Relaxed structures from a DFT study of CHCHCCHCH adsorbed on Mo(110)

They can include metastable forms and reference structures, such as a clean host or a free molecule. Learned potentials proposed many of the starting structures, and made any amorphous part.

A slab (C5H4Mo64), relaxed in rev-vdW-DF2 with the first 32 atoms held:
73
Lattice="10.9074 0 0 -3.6358 10.2836 0 0 0 22.5" pbc="T T F"
Mo 0 0 6
Mo 2.727 0 6
Mo 5.454 0 6
Mo 8.181 0 6
Mo -0.909 2.571 6
Mo 1.818 2.571 6
Mo 4.545 2.571 6
Mo 7.272 2.571 6
Mo -1.818 5.142 6
Mo 0.909 5.142 6
Mo 3.636 5.142 6
Mo 6.363 5.142 6
Mo -2.727 7.713 6
Mo 0 7.713 6
Mo 2.727 7.713 6
Mo 5.454 7.713 6
Mo 0.909 1.285 8.226
Mo 3.636 1.285 8.226
Mo 6.363 1.285 8.226
Mo 9.089 1.285 8.226
Mo 0 3.856 8.226
Mo 2.727 3.856 8.226
Mo 5.454 3.856 8.226
Mo 8.181 3.856 8.226
Mo -0.909 6.427 8.226
Mo 1.818 6.427 8.226
Mo 4.545 6.427 8.226
Mo 7.272 6.427 8.226
Mo -1.818 8.998 8.226
Mo 0.909 8.998 8.226
Mo 3.636 8.998 8.226
Mo 6.363 8.998 8.226
Mo 0.926 5.159 10.421
Mo 3.654 5.152 10.443
Mo 4.538 10.25 10.428
Mo -0.918 10.265 10.441
Mo 7.251 10.261 10.449
Mo 5.446 0.001 10.471
Mo -0.897 2.55 10.476
Mo 1.815 2.564 10.48
Mo 4.537 2.579 10.48
Mo 7.287 2.558 10.488
Mo 6.365 5.128 10.468
Mo 9.089 5.13 10.472
Mo -0.004 7.707 10.457
Mo 2.726 7.707 10.459
Mo 5.453 7.699 10.466
Mo 8.173 7.697 10.463
Mo 6.422 1.252 12.587
Mo -0.07 3.921 12.647
Mo 2.684 3.932 12.62
Mo -0.904 6.427 12.602
Mo 1.818 6.435 12.594
Mo 4.534 6.436 12.587
Mo 7.267 6.404 12.608
Mo -1.8 9.001 12.605
Mo 0.916 8.987 12.603
Mo 3.682 9.018 12.599
Mo 6.385 9.031 12.603
Mo 1.009 1.246 12.669
Mo 3.695 1.25 12.693
Mo 9.154 1.305 12.694
Mo 5.417 3.815 12.659
Mo 8.11 3.892 12.658
C 3.7 2.75 14.236
C 9.567 2.821 14.175
C 1.175 2.716 14.253
H 8.702 3.304 14.723
H 4.58 3.083 14.836
C -0.081 3.202 14.782
C 2.444 3.186 14.785
H -0.078 3.881 15.648
H 2.43 3.849 15.665

A slab (C5H4Mo64), relaxed in rev-vdW-DF2 with the first 32 atoms held:
73
Lattice="10.9074 0 0 -3.6358 10.2836 0 0 0 22.5" pbc="T T F"
Mo 0 0 6
Mo 2.727 0 6
Mo 5.454 0 6
Mo 8.181 0 6
Mo -0.909 2.571 6
Mo 1.818 2.571 6
Mo 4.545 2.571 6
Mo 7.272 2.571 6
Mo -1.818 5.142 6
Mo 0.909 5.142 6
Mo 3.636 5.142 6
Mo 6.363 5.142 6
Mo -2.727 7.713 6
Mo 0 7.713 6
Mo 2.727 7.713 6
Mo 5.454 7.713 6
Mo 0.909 1.285 8.226
Mo 3.636 1.285 8.226
Mo 6.363 1.285 8.226
Mo 9.089 1.285 8.226
Mo 0 3.856 8.226
Mo 2.727 3.856 8.226
Mo 5.454 3.856 8.226
Mo 8.181 3.856 8.226
Mo -0.909 6.427 8.226
Mo 1.818 6.427 8.226
Mo 4.545 6.427 8.226
Mo 7.272 6.427 8.226
Mo -1.818 8.998 8.226
Mo 0.909 8.998 8.226
Mo 3.636 8.998 8.226
Mo 6.363 8.998 8.226
Mo -0.885 2.594 10.425
Mo 1.845 2.571 10.439
Mo -0.027 7.698 10.428
Mo 2.702 7.689 10.437
Mo 10.887 0.008 10.48
Mo 4.565 2.553 10.479
Mo 7.281 2.576 10.455
Mo 0.907 5.135 10.462
Mo 3.636 5.127 10.46
Mo 6.361 5.14 10.457
Mo 9.086 5.145 10.459
Mo 5.431 7.705 10.459
Mo 8.157 7.725 10.481
Mo -0.905 10.278 10.454
Mo 1.839 10.268 10.493
Mo 4.535 10.275 10.522
Mo 0.947 1.27 12.597
Mo 3.579 1.322 12.608
Mo 2.737 3.841 12.601
Mo 5.479 3.81 12.614
Mo 8.181 3.849 12.609
Mo 0.002 3.879 12.569
Mo -0.914 6.424 12.599
Mo 1.828 6.405 12.576
Mo 4.55 6.439 12.611
Mo 7.256 6.442 12.608
Mo -1.752 8.949 12.595
Mo 0.893 8.983 12.617
Mo 9.068 1.415 12.65
Mo 3.676 8.889 12.711
Mo 6.395 8.969 12.722
Mo 6.296 1.318 12.783
C 10.506 0.386 14.088
C 8.06 0.064 14.164
C 2.014 9.86 14.154
H 0.474 0.773 14.683
C 6.783 0.115 14.819
C 9.255 0.586 14.758
H 1.136 9.659 14.814
H 9.206 1.124 15.715
H 6.733 0.387 15.885

A slab (C5H4Mo64), relaxed in rev-vdW-DF2 with the first 32 atoms held:
73
Lattice="10.9074 0 0 -3.6358 10.2836 0 0 0 22.5" pbc="T T F"
Mo 0 0 6
Mo 2.727 0 6
Mo 5.454 0 6
Mo 8.181 0 6
Mo -0.909 2.571 6
Mo 1.818 2.571 6
Mo 4.545 2.571 6
Mo 7.272 2.571 6
Mo -1.818 5.142 6
Mo 0.909 5.142 6
Mo 3.636 5.142 6
Mo 6.363 5.142 6
Mo -2.727 7.713 6
Mo 0 7.713 6
Mo 2.727 7.713 6
Mo 5.454 7.713 6
Mo 0.909 1.285 8.226
Mo 3.636 1.285 8.226
Mo 6.363 1.285 8.226
Mo 9.089 1.285 8.226
Mo 0 3.856 8.226
Mo 2.727 3.856 8.226
Mo 5.454 3.856 8.226
Mo 8.181 3.856 8.226
Mo -0.909 6.427 8.226
Mo 1.818 6.427 8.226
Mo 4.545 6.427 8.226
Mo 7.272 6.427 8.226
Mo -1.818 8.998 8.226
Mo 0.909 8.998 8.226
Mo 3.636 8.998 8.226
Mo 6.363 8.998 8.226
Mo 5.451 0.007 10.44
Mo 4.548 2.564 10.44
Mo 0.015 0.002 10.453
Mo 2.727 0 10.451
Mo 8.186 0.001 10.473
Mo 1.813 2.57 10.473
Mo 7.272 2.571 10.45
Mo 9.984 2.569 10.453
Mo 0.903 5.132 10.467
Mo 3.616 5.145 10.473
Mo 6.353 5.139 10.464
Mo 9.087 5.138 10.458
Mo -2.724 7.717 10.458
Mo 0.01 7.716 10.464
Mo 2.747 7.71 10.473
Mo 5.46 7.723 10.467
Mo 0.901 1.258 12.578
Mo 3.644 1.268 12.591
Mo 6.355 1.304 12.591
Mo 9.099 1.314 12.578
Mo 2.758 3.794 12.619
Mo 5.467 3.844 12.611
Mo 0.009 3.897 12.634
Mo 8.209 3.863 12.613
Mo 7.346 6.369 12.61
Mo -0.983 6.487 12.61
Mo -1.845 8.993 12.613
Mo 0.897 9.011 12.611
Mo 6.354 8.959 12.635
Mo 3.606 9.062 12.62
Mo 4.624 6.316 12.714
Mo 1.74 6.541 12.714
C 1.446 4.718 14.129
C 4.92 8.138 14.129
C 3.182 6.428 14.369
H 0.526 4.32 14.664
H 5.84 8.535 14.665
C 2.092 5.722 14.914
C 4.274 7.132 14.914
H 1.654 6.05 15.869
H 4.711 6.804 15.868

A slab (C5H4Mo64), relaxed in rev-vdW-DF2 with the first 32 atoms held:
73
Lattice="10.9074 0 0 -3.6358 10.2836 0 0 0 22.5" pbc="T T F"
Mo 0 0 6
Mo 2.727 0 6
Mo 5.454 0 6
Mo 8.181 0 6
Mo -0.909 2.571 6
Mo 1.818 2.571 6
Mo 4.545 2.571 6
Mo 7.272 2.571 6
Mo -1.818 5.142 6
Mo 0.909 5.142 6
Mo 3.636 5.142 6
Mo 6.363 5.142 6
Mo -2.727 7.713 6
Mo 0 7.713 6
Mo 2.727 7.713 6
Mo 5.454 7.713 6
Mo 0.909 1.285 8.226
Mo 3.636 1.285 8.226
Mo 6.363 1.285 8.226
Mo 9.089 1.285 8.226
Mo 0 3.856 8.226
Mo 2.727 3.856 8.226
Mo 5.454 3.856 8.226
Mo 8.181 3.856 8.226
Mo -0.909 6.427 8.226
Mo 1.818 6.427 8.226
Mo 4.545 6.427 8.226
Mo 7.272 6.427 8.226
Mo -1.818 8.998 8.226
Mo 0.909 8.998 8.226
Mo 3.636 8.998 8.226
Mo 6.363 8.998 8.226
Mo 8.202 0 10.44
Mo -1.819 5.143 10.444
Mo 0.888 5.134 10.427
Mo 6.378 5.144 10.433
Mo 2.738 0.004 10.464
Mo 1.813 2.555 10.456
Mo 4.531 2.571 10.496
Mo 7.271 2.565 10.464
Mo 9.995 2.562 10.452
Mo 3.639 5.139 10.487
Mo -2.716 7.72 10.454
Mo -0.002 7.725 10.466
Mo 2.745 7.701 10.496
Mo 5.472 7.731 10.451
Mo -3.628 10.281 10.465
Mo 1.83 10.271 10.496
Mo 6.422 1.226 12.603
Mo 9.075 1.232 12.598
Mo 0.912 1.283 12.58
Mo -0.036 3.838 12.59
Mo 8.179 3.84 12.608
Mo 2.573 3.892 12.649
Mo -0.942 6.424 12.608
Mo 7.31 6.41 12.591
Mo -1.785 9.009 12.609
Mo 6.373 8.975 12.585
Mo 3.688 1.387 12.695
Mo 5.553 3.827 12.675
Mo 1.663 6.389 12.651
Mo 4.622 6.373 12.657
Mo 3.622 8.924 12.702
Mo 0.876 9.015 12.656
C 4.045 3.224 14.127
C 3.193 5.654 14.086
C 2.232 8.029 14.138
C 4.196 4.652 14.506
C 3.27 7.038 14.545
H 4.161 2.513 14.965
H 1.735 8.521 14.996
H 4.737 4.878 15.441
H 3.809 7.226 15.489

A slab (C5H4Mo64), relaxed in rev-vdW-DF2 with the first 32 atoms held:
73
Lattice="10.9074 0 0 -3.6358 10.2836 0 0 0 22.5" pbc="T T F"
Mo 0 0 6
Mo 2.727 0 6
Mo 5.454 0 6
Mo 8.181 0 6
Mo -0.909 2.571 6
Mo 1.818 2.571 6
Mo 4.545 2.571 6
Mo 7.272 2.571 6
Mo -1.818 5.142 6
Mo 0.909 5.142 6
Mo 3.636 5.142 6
Mo 6.363 5.142 6
Mo -2.727 7.713 6
Mo 0 7.713 6
Mo 2.727 7.713 6
Mo 5.454 7.713 6
Mo 0.909 1.285 8.226
Mo 3.636 1.285 8.226
Mo 6.363 1.285 8.226
Mo 9.089 1.285 8.226
Mo 0 3.856 8.226
Mo 2.727 3.856 8.226
Mo 5.454 3.856 8.226
Mo 8.181 3.856 8.226
Mo -0.909 6.427 8.226
Mo 1.818 6.427 8.226
Mo 4.545 6.427 8.226
Mo 7.272 6.427 8.226
Mo -1.818 8.998 8.226
Mo 0.909 8.998 8.226
Mo 3.636 8.998 8.226
Mo 6.363 8.998 8.226
Mo 2.746 0.023 10.443
Mo 1.841 2.574 10.444
Mo 6.358 5.125 10.444
Mo 0.018 7.721 10.439
Mo 2.725 7.71 10.45
Mo 5.445 7.697 10.442
Mo 5.468 0.011 10.453
Mo 8.179 0.006 10.464
Mo -0.895 2.56 10.484
Mo 4.556 2.575 10.468
Mo 7.279 2.579 10.459
Mo 0.905 5.141 10.467
Mo 3.635 5.138 10.459
Mo 9.08 5.149 10.486
Mo -2.719 7.71 10.483
Mo -3.62 10.277 10.494
Mo 3.657 1.269 12.589
Mo 6.378 1.291 12.606
Mo 9.043 1.324 12.641
Mo 0.043 3.81 12.6
Mo 2.709 3.799 12.596
Mo 5.457 3.877 12.588
Mo 8.21 3.897 12.637
Mo 1.826 6.417 12.613
Mo 4.545 6.414 12.593
Mo -1.716 8.964 12.639
Mo 0.904 8.964 12.6
Mo 3.601 9.001 12.61
Mo 0.891 1.194 12.71
Mo -0.824 6.335 12.695
Mo 7.206 6.524 12.677
Mo 6.175 9.027 12.679
C 10.365 0.346 14.131
C 7.83 8.191 14.052
C 8.668 5.885 14.285
C -3.102 9.635 14.462
C 7.907 6.973 14.82
H 8.621 4.967 14.908
H 9.904 0.782 15.035
H -2.664 9.776 15.461
H 7.323 6.867 15.747
